Relaxed point defects in Cd2ZnHgO4 (I-4)

Each is one defect in a periodic cell, named by the atoms that it adds and removes. Nearby atoms may have rearranged, and its site needn't be the most stable one. Unless it was free, the lattice is the bulk crystal's, which may come from another functional.

One Cd vacancy (Cd11Hg6O24Zn6), relaxed in r2SCAN:
47
Lattice="2.4758 -7.4275 -5.0032 2.4758 7.4275 -5.0032 7.4275 -2.4758 5.0032" pbc="T T T"
Cd 4.895 -2.354 -7.527
Hg 6.965 0.219 -7.515
O 3.861 -3.758 -6.218
O 6.125 -1.19 -6.082
O 3.866 0.988 -5.881
Zn 4.996 -4.931 -5.125
Cd 7.525 -2.518 -5.041
Cd 2.564 2.473 -4.974
Cd 7.437 2.441 -4.899
Zn 4.904 5.096 -4.897
Zn 4.99 -0.155 -4.825
O 3.812 -6 -4.069
O 6.147 -3.822 -3.93
O 11.022 -3.739 -3.877
O 8.744 -1.111 -3.895
O 3.827 -1.302 -3.751
O 6.175 1.016 -3.781
O 3.763 3.91 -3.809
Hg 4.976 2.494 -2.557
Cd 7.479 -4.958 -2.499
Hg 10.057 -2.085 -2.456
Cd 2.503 -0.081 -2.508
Hg 4.831 -3.008 -2.445
Cd 7.435 -0.093 -2.376
O 8.453 -8.527 -1.253
O 6.189 -6.225 -1.239
O 8.592 -3.603 -1.206
O 3.629 1.288 -1.203
O 6.387 3.633 -1.195
O 6.281 -1.397 -1.095
O 1.274 -1.265 -1.085
O 8.606 1.283 -1.11
O 3.65 -3.486 -0.816
Zn 7.312 -7.388 -0.14
Cd 9.785 -9.767 -0.039
Cd 9.909 -4.955 -0.042
Zn 7.442 -2.546 -0.011
Cd 4.929 -0.057 -0.006
Zn 7.491 2.491 -0.023
O 8.452 -6.258 0.905
O 8.636 -1.416 1.128
O 6.255 1.385 1.066
O 6.336 -3.637 1.196
O 3.538 -1.208 1.252
Cd 4.932 -2.458 2.371
Hg 7.46 -0.007 2.407
Hg 7.711 -5.116 2.509
